Relaxed structures: P-3m1 La2O3(0001) on F-43m BAs(111)B

3 cells of La2O3(0001) on 4 of BAs(111)B, with [01-10] along [10-1]; the film is strained by −0.5% and −0.5% in the plane and +0.9% along its normal. The learned potential PET-MAD placed the film on the substrate, for up to three pairs of terminations. DFT then relaxed up to 6 Å on each side of the interface, with the rest of the substrate held and the rest of the film rigid, and the same atoms of each slab alone.

The interface (32 As, 32 B, 18 La and 27 O atoms), relaxed in r2SCAN+rVV10:
109
Lattice="6.7606 0 0 -3.3803 5.8548 0 0 0 53.76" pbc="T T F"
B 1.694 1.057 7.443
B 0.07 3.866 7.441
B 3.316 3.871 7.444
As -0.113 1.885 7.585
As 3.495 1.893 7.582
As -1.687 4.883 7.644
As 1.692 5.016 7.583
B -0.004 1.949 9.732
B 3.39 1.949 9.733
B 1.693 4.89 9.732
B -1.687 4.881 9.79
As -0.001 0.005 10.438
As 3.387 0.005 10.438
As -1.688 2.926 10.438
As 1.693 2.931 10.424
B 0 0 12.496
B 3.38 0 12.496
B -1.69 2.927 12.496
B 1.69 2.927 12.496
As 1.69 0.976 13.186
As 5.07 0.976 13.186
As 0 3.903 13.186
As 3.38 3.903 13.186
B 1.69 0.976 15.256
B 5.07 0.976 15.256
B 0 3.903 15.256
B 3.38 3.903 15.256
As 0 1.952 15.946
As 3.38 1.952 15.946
As -1.69 4.879 15.946
As 1.69 4.879 15.946
B 0 1.952 18.016
B 3.38 1.952 18.016
B -1.69 4.879 18.016
B 1.69 4.879 18.016
As 0 0 18.706
As 3.38 0 18.706
As -1.69 2.927 18.706
As 1.69 2.927 18.706
B 0 0 20.776
B 3.38 0 20.776
B -1.69 2.927 20.776
B 1.69 2.927 20.776
As 1.69 0.976 21.466
As 5.07 0.976 21.466
As 0 3.903 21.466
As 3.38 3.903 21.466
B 1.687 0.975 23.525
B 5.059 0.967 23.531
B 0.008 3.917 23.53
B 3.385 3.901 23.555
As 3.374 1.937 24.223
As -0.017 1.961 24.165
As -1.675 4.885 24.226
As 1.697 4.88 24.271
B -0.075 1.993 26.186
B 3.394 1.897 26.276
B -1.627 4.891 26.282
B 1.644 4.915 26.394
As 0.063 0.017 26.954
As 1.697 2.88 26.958
As 5.01 2.957 27.059
As 3.369 0.01 27.164
B 0.375 1.735 28.106
O -0.013 1.931 29.384
O 3.282 3.988 29.656
La 4.369 2.066 30.169
La 1.125 3.977 30.284
La -2.284 5.765 30.392
O 3.375 0.065 30.79
O 1.973 2.305 31.733
O -1.349 3.591 31.662
O 5.973 0.031 31.829
La 3.403 0.052 33.316
La -0.019 1.977 33.314
La 3.354 3.935 33.34
O 1.184 0.024 33.975
O 4.47 1.962 34.008
O 1.089 3.98 33.998
O 3.373 0.036 35.798
O -0.007 1.988 35.798
O 3.373 3.94 35.798
La 1.121 0.036 36.467
La 4.501 1.988 36.467
La 1.121 3.939 36.467
O 5.628 0.036 37.974
O 2.248 1.987 37.974
O -1.133 3.939 37.974
La 3.376 0.036 39.482
La -0.004 1.988 39.482
La 3.376 3.939 39.482
O 1.123 0.036 40.151
O 4.503 1.987 40.151
O 1.122 3.939 40.151
O 3.376 0.038 41.916
O -0.005 1.989 41.916
O 3.376 3.941 41.916
La 1.119 0.035 42.597
La 4.499 1.986 42.597
La 1.119 3.938 42.597
O 5.631 0.043 44.105
O 2.251 1.995 44.105
O -1.129 3.946 44.105
La 3.375 0.034 45.647
La -0.005 1.986 45.647
La 3.375 3.938 45.647
O 1.123 0.035 46.291
O 4.503 1.987 46.291
O 1.123 3.938 46.291

The strained slab of P-3m1 La2O3(0001) alone (18 La and 27 O atoms), relaxed in r2SCAN+rVV10:
45
Lattice="6.7606 0 0 -3.3803 5.8548 0 0 0 30.24" pbc="T T F"
O 0.202 1.877 6.845
O 3.582 3.829 6.845
O 0.202 5.78 6.845
La 4.708 1.877 7.468
La 1.328 3.829 7.468
La -2.052 5.781 7.468
O 2.456 1.877 8.989
O -0.925 3.828 8.989
O 2.456 5.78 8.989
La 0.201 1.877 10.488
La 3.582 3.829 10.488
La 0.201 5.78 10.488
O 4.709 1.877 11.158
O 1.328 3.829 11.158
O -2.052 5.78 11.158
O 0.201 1.878 12.943
O 3.581 3.829 12.943
O 0.201 5.781 12.943
La 4.709 1.877 13.611
La 1.329 3.829 13.611
La -2.052 5.78 13.611
O 2.456 1.877 15.118
O -0.925 3.829 15.118
O 2.456 5.78 15.118
La 0.204 1.877 16.626
La 3.584 3.829 16.626
La 0.204 5.78 16.626
O 4.711 1.877 17.295
O 1.33 3.829 17.295
O -2.05 5.78 17.295
O 0.203 1.879 19.061
O 3.584 3.83 19.061
O 0.203 5.782 19.061
La 4.707 1.876 19.742
La 1.327 3.828 19.742
La -2.054 5.779 19.742
O 2.459 1.884 21.249
O -0.921 3.836 21.249
O 2.459 5.787 21.249
La 0.203 1.876 22.791
La 3.583 3.827 22.791
La 0.203 5.779 22.791
O 4.711 1.876 23.436
O 1.331 3.828 23.436
O -2.05 5.78 23.436

The interface (32 As, 32 B, 18 La and 27 O atoms), relaxed in r2SCAN+rVV10:
109
Lattice="6.7606 0 0 -3.3803 5.8548 0 0 0 53.76" pbc="T T F"
As -1.663 2.957 6.582
B -0.207 2.083 8.081
B 3.592 2.073 8.07
B -1.673 4.651 8.133
B 1.708 4.896 8.365
As 0.042 0.033 8.594
As 3.377 0.029 8.593
As 1.701 2.927 8.594
As 5.051 2.939 9.227
B 0.003 0.014 10.798
B 3.379 0.015 10.797
B 1.688 2.916 10.815
B 5.073 2.915 11.146
As 1.693 0.97 11.516
As 5.07 0.942 11.577
As 0.022 3.932 11.574
As 3.355 3.919 11.569
B 1.69 0.976 13.631
B 5.07 0.976 13.631
B 0 3.903 13.631
B 3.38 3.903 13.631
As 0 1.952 14.321
As 3.38 1.952 14.321
As -1.69 4.879 14.321
As 1.69 4.879 14.321
B 0 1.952 16.391
B 3.38 1.952 16.391
B -1.69 4.879 16.391
B 1.69 4.879 16.391
As 0 0 17.081
As 3.38 0 17.081
As -1.69 2.927 17.081
As 1.69 2.927 17.081
B 0 0 19.151
B 3.38 0 19.151
B -1.69 2.927 19.151
B 1.69 2.927 19.151
As 1.69 0.976 19.841
As 5.07 0.976 19.841
As 0 3.903 19.841
As 3.38 3.903 19.841
B 1.69 0.976 21.911
B 5.07 0.976 21.911
B 0 3.903 21.911
B 3.38 3.903 21.911
As 0 1.952 22.601
As 3.38 1.952 22.601
As -1.69 4.879 22.601
As 1.69 4.879 22.601
B 3.38 1.954 24.564
B 0.003 1.951 24.723
B -1.694 4.871 24.717
B 1.69 4.884 24.708
As 3.377 0.05 25.355
As 1.742 2.916 25.37
As 5.026 2.893 25.373
As 3.377 5.85 25.392
B 3.394 0.813 27.284
B 4.351 2.5 27.288
B 2.453 2.57 27.307
B 3.291 5.807 27.448
As 1.571 0.957 28.144
As 5.09 0.925 28.384
As 3.467 3.976 28.419
O 1.549 0.899 29.969
O 1.505 4.617 31.075
La -0.727 4.744 31.105
La 6.09 0.719 31.324
La 2.716 2.707 31.286
O 5.033 2.726 31.419
O 3.495 0.647 32.61
O -2.818 4.928 32.652
O 0.726 2.419 32.754
La 1.609 0.718 34.238
La 5.011 2.688 34.169
La 1.589 4.595 34.19
O 6.018 0.717 34.841
O 2.8 2.736 34.864
O -0.612 4.552 34.884
O 1.609 0.716 36.675
O 4.99 2.668 36.675
O 1.609 4.62 36.675
La 6.117 0.716 37.343
La 2.737 2.667 37.343
La -0.643 4.619 37.343
O 3.864 0.716 38.85
O 0.484 2.667 38.85
O 3.864 4.619 38.85
La 1.612 0.716 40.358
La 4.992 2.667 40.358
La 1.612 4.619 40.358
O 6.119 0.716 41.027
O 2.739 2.667 41.027
O -0.642 4.619 41.027
O 1.612 0.718 42.792
O 4.992 2.669 42.792
O 1.612 4.621 42.792
La 6.115 0.715 43.473
La 2.735 2.666 43.473
La -0.645 4.618 43.473
O 3.867 0.723 44.98
O 0.487 2.675 44.98
O 3.867 4.626 44.98
La 1.611 0.714 46.523
La 4.991 2.666 46.523
La 1.611 4.618 46.523
O 6.119 0.715 47.167
O 2.739 2.667 47.167
O -0.642 4.618 47.167
